Relaxed structures from a DFT study of an O vacancy near the interface of SiO2 on Si(001) (model 2)

They can include metastable forms and reference structures, such as a clean host or a free molecule. Learned potentials proposed many of the starting structures, and made any amorphous part.

A reaction's end (H8O84Si167), relaxed in HSE06:
259
Lattice="12.1738 0 0 0 12.1738 0 0.0833 -0.0539 29.9199" pbc="T T T"
H 12.037 8.087 0.089
Si 9.037 6.955 0.393
Si 7.087 10.707 0.565
Si 4.133 5.212 0.679
Si 0.959 0.384 0.859
O 8.658 5.485 0.944
O 7.765 7.81 0.906
Si 10.085 2.981 1.135
O 3.844 6.744 1.106
H 3.504 1.194 1.18
Si 11.141 7.738 1.201
O 2.059 11.4 1.195
Si 4.893 1.71 1.252
Si 0.035 4.096 1.257
Si 10.953 11.616 1.334
O 2.965 9.063 1.918
Si 7.274 8.856 2.066
Si 6.161 0.015 2.225
Si 1.135 2.323 2.322
Si 8.749 4.545 2.283
Si 4.752 3.723 2.381
Si 3.523 7.617 2.446
Si 9.93 1.123 2.515
Si 12.046 6.042 2.53
Si 11.001 9.642 2.547
Si 2.518 10.53 2.495
Si 6.735 4.252 3.557
Si 5.547 8 3.569
Si 4.361 11.468 3.633
Si 7.926 0.646 3.655
Si 2.96 2.99 3.691
Si 1.787 6.657 3.747
Si 9.024 9.197 3.687
Si 11.648 1.803 3.899
Si 10.259 5.441 3.869
Si 0.646 10.209 3.881
Si 6.111 6.105 4.912
Si 3.669 1.143 4.979
Si 7.294 2.459 5.006
Si 2.381 4.812 5.07
Si 9.617 7.338 5.075
Si 4.904 9.704 5.064
Si 8.476 10.999 5.06
Si 10.956 3.634 5.187
Si 1.209 8.408 5.206
Si 0.038 12.098 5.155
Si 4.274 5.459 6.32
Si 1.885 0.554 6.428
Si 5.468 1.811 6.356
Si 9.09 3.014 6.441
Si 7.83 6.685 6.419
Si 3.076 9.081 6.438
Si 6.682 10.348 6.426
Si 10.322 11.535 6.425
Si 0.602 4.254 6.5
Si 11.477 7.871 6.452
Si 6.065 -0.002 7.746
Si 4.855 3.639 7.719
Si 9.713 1.18 7.775
Si 1.228 2.382 7.777
Si 8.469 4.854 7.769
Si 12.115 6.07 7.824
Si 3.653 7.248 7.753
Si 7.246 8.512 7.772
Si 10.908 9.714 7.787
Si 2.451 10.91 7.787
Si 7.888 0.57 9.109
Si 11.557 1.765 9.117
Si 3.039 3.024 9.115
Si 6.654 4.232 9.124
Si 10.286 5.443 9.149
Si 1.802 6.7 9.119
Si 5.431 7.898 9.13
Si 9.072 9.104 9.117
Si 0.586 10.32 9.113
Si 4.261 11.559 9.12
Si 2.402 4.86 10.447
Si 3.631 1.187 10.482
Si 7.249 2.373 10.456
Si 10.905 3.582 10.453
Si 6.054 6.08 10.468
Si 9.681 7.3 10.472
Si 1.185 8.52 10.495
Si 4.828 9.736 10.475
Si 8.482 10.927 10.475
Si 12.153 12.117 10.5
Si 1.819 0.546 11.849
Si 5.443 1.779 11.849
Si 9.075 2.945 11.794
Si 0.558 4.237 11.767
Si 4.224 5.472 11.806
Si 7.864 6.715 11.828
Si 11.494 7.925 11.825
Si 3.002 9.172 11.845
Si 6.648 10.352 11.817
Si 10.315 11.483 11.845
Si 1.208 2.423 13.099
Si 4.852 3.642 13.15
Si 8.445 4.809 13.059
Si 12.057 6.055 13.093
Si 3.625 7.324 13.124
Si 9.66 1.113 13.175
Si 7.297 8.583 13.184
Si 5.976 12.106 13.23
Si 10.922 9.702 13.29
Si 2.379 10.926 13.318
Si 1.717 6.738 14.34
Si 11.557 1.767 14.389
Si 10.21 5.409 14.427
Si 7.815 0.488 14.547
Si 3.028 3.022 14.464
Si 6.686 4.255 14.49
Si 5.462 7.955 14.474
Si 9.075 9.138 14.663
Si 0.543 10.321 14.718
Si 4.204 11.499 14.715
Si 2.462 4.973 15.622
Si 10.912 3.565 15.7
Si 7.333 2.411 15.786
Si 6.285 6.194 15.768
Si 9.33 7.09 15.834
Si 12.105 0.115 15.945
Si 3.597 1.274 15.938
Si 1.055 8.332 15.944
Si 4.788 9.57 16.063
Si 8.425 10.955 16.1
O 7.797 6.64 16.393
Si 0.534 4.459 16.873
Si 4.129 6.05 16.937
Si 9.305 2.518 17.07
Si 11.384 7.257 17.127
Si 10.062 0.215 17.156
Si 5.505 1.994 17.151
Si 3.115 8.243 17.215
Si 1.711 0.89 17.305
O 12.043 5.819 17.526
Si 6.662 9.995 17.489
O 5.249 3.368 17.981
O 5.983 0.899 18.242
H 2.093 11.934 18.187
Si 1.351 2.988 18.449
O 9.1 3.236 18.538
Si 4.152 4.401 18.571
O 11.187 7.95 18.573
O 2.864 8.606 18.8
O 2.813 3.554 18.907
Si 5.979 11.648 18.986
O 9.943 10.147 19.146
O 6.085 7.169 19.337
Si 7.127 8.437 19.294
Si 10.49 11.653 19.326
O 8.68 7.926 19.462
Si 10.142 8.619 19.582
O 4.502 11.437 19.62
O 0.39 3.019 19.756
O 12.056 11.734 19.786
O 4.676 4.987 19.974
Si 8.815 3.206 20.126
O 7.063 11.693 20.195
Si 2.794 8.421 20.407
O 7.843 1.982 20.521
Si 5.182 6.425 20.482
H 6.813 9.214 20.516
O 9.638 0.111 20.55
O 8.046 4.543 20.601
O 2.303 0.148 20.77
O 10.214 3.014 20.915
O 3.911 7.342 20.871
O 1.308 7.984 20.859
Si 8.114 0.458 20.974
O 10.845 8.617 21.029
Si 3.599 11.349 20.951
Si 0.718 0.017 21.11
O 3.123 9.821 21.128
Si 11.797 2.833 21.159
O 0.069 1.372 21.691
O 6.099 6.055 21.752
Si 12.131 7.946 21.753
Si 7.35 5.046 21.979
O 11.7 6.416 21.969
O 0.644 11.059 22.229
O 4.49 11.751 22.229
O 12.206 3.879 22.299
H 7.969 0.272 22.418
O 8.467 5.972 22.697
O 6.898 3.712 22.8
Si 11.999 5.279 23.057
H 8.135 6.77 23.107
O 0.174 8.716 23.168
O 5.384 1.579 23.577
Si 0.192 10.29 23.551
Si 4.808 0.074 23.727
O 1.21 5.696 23.764
O 10.886 10.828 23.904
Si 6.416 2.749 24.012
O 10.855 5.255 24.189
O 5.918 11.351 24.474
H 8.362 4.721 24.644
O 3.433 12.094 24.579
O 7.697 2.023 24.701
O 1.242 10.578 24.751
O 8.367 10.573 24.775
O 5.75 6.31 24.917
O 6.496 8.826 24.924
O 5.598 3.682 25.042
O 3.368 5.196 25.028
Si 9.726 4.632 25.142
Si 9.861 11.037 25.127
Si 1.777 5.34 25.215
O 10.072 3.049 25.284
Si 6.865 10.356 25.301
O 9.765 0.444 25.464
Si 4.89 5.053 25.472
Si 2.605 11.051 25.497
Si 9.026 1.867 25.62
O 1.151 3.903 25.646
Si 6.218 7.545 25.852
O 3.511 9.752 25.859
O 1.384 6.544 26.231
O 10.411 10.045 26.273
O 9.671 5.437 26.56
O 7.584 7.137 26.614
O 2.987 2.381 26.824
O 0.552 1.509 26.856
Si 1.452 2.874 26.862
O 5.035 7.892 26.896
O 6.742 10.548 26.925
O 2.25 11.711 26.924
O 4.914 5.113 27.087
O 8.579 2.088 27.154
Si 3.892 8.977 27.239
H 3.711 2.783 27.306
Si 8.454 6.047 27.438
Si 1.23 7.396 27.6
O 12.161 8.469 27.555
Si 11.237 9.813 27.63
Si 0.997 0.184 27.703
O 2.585 8.258 27.849
O 7.449 4.847 27.884
O 12.093 11.168 27.856
O 5.599 2.915 28.152
O 1.085 3.705 28.184
Si 5.905 4.51 28.198
O 5.596 0.274 28.275
O 4.551 10.005 28.314
Si 5.942 10.852 28.335
O 9.344 0.104 28.597
Si 8.863 1.644 28.662
O 9.113 6.792 28.7
O 1.061 6.296 28.789
O 10.118 9.752 28.822
Si 5.911 1.633 29.104
O 1.316 0.694 29.21
Si 1.348 4.779 29.339
O 9.874 2.625 29.449
O 7.485 1.703 29.5
O 5.514 5.147 29.621
Si 9.474 11.032 29.656
O 2.922 4.644 29.765
